Relaxed crystal structures

Rb3BiO3 (P213), relaxed in r2SCAN:
{"group": "P2_13", "cell": {"a": 8.783}, "sites": [["Bi", "4a", 0.266, 0.266, 0.266], ["Rb", "4a", 0.0355, 0.0355, 0.0355], ["Rb", "4a", 0.5406, 0.5406, 0.5406], ["Rb", "4a", 0.774, 0.774, 0.774], ["O", "12b", 0.036, 0.2542, 0.3094]]}

Cs3BiO3 (P213), relaxed in r2SCAN:
{"group": "P2_13", "cell": {"a": 9.264}, "sites": [["Bi", "4a", 0.2572, 0.2572, 0.2572], ["Cs", "4a", 0.0275, 0.0275, 0.0275], ["Cs", "4a", 0.5315, 0.5315, 0.5315], ["Cs", "4a", 0.7676, 0.7676, 0.7676], ["O", "12b", 0.038, 0.2536, 0.2937]]}

K3BiO3 (P213), relaxed in r2SCAN:
{"group": "P2_13", "cell": {"a": 8.378}, "sites": [["Bi", "4a", 0.2726, 0.2726, 0.2726], ["K", "4a", 0.0406, 0.0406, 0.0406], ["K", "4a", 0.5458, 0.5458, 0.5458], ["K", "4a", 0.7766, 0.7766, 0.7766], ["O", "12b", 0.0318, 0.2541, 0.3194]]}

K3BiO3 (I-43m), relaxed in BEEF-vdW:
{"group": "I-43m", "cell": {"a": 10.958}, "sites": [["K", "24g", 0.1222, 0.1222, 0.3919], ["Bi", "8c", 0.3512, 0.3512, 0.3512], ["O", "24g", 0.1317, 0.1317, 0.6599]]}

Sr2Bi2O7 (Fd-3m), relaxed in BEEF-vdW:
{"group": "Fd-3m", "origin": 2, "cell": {"a": 11.233}, "sites": [["Sr", "16d", 0.5, 0.5, 0.5], ["Bi", "16c", 0, 0, 0], ["O", "48f", 0.3271, 0.125, 0.125], ["O", "8b", 0.375, 0.375, 0.375]]}

KBiO3 (Pn-3), relaxed in BEEF-vdW:
{"group": "Pn-3", "origin": 2, "cell": {"a": 10.248}, "sites": [["K", "4b", 0, 0, 0], ["K", "8e", 0.4049, 0.4049, 0.4049], ["Bi", "12g", 0.4096, 0.75, 0.25], ["O", "12f", 0.6101, 0.25, 0.25], ["O", "24h", 0.5858, 0.2528, 0.5368]]}
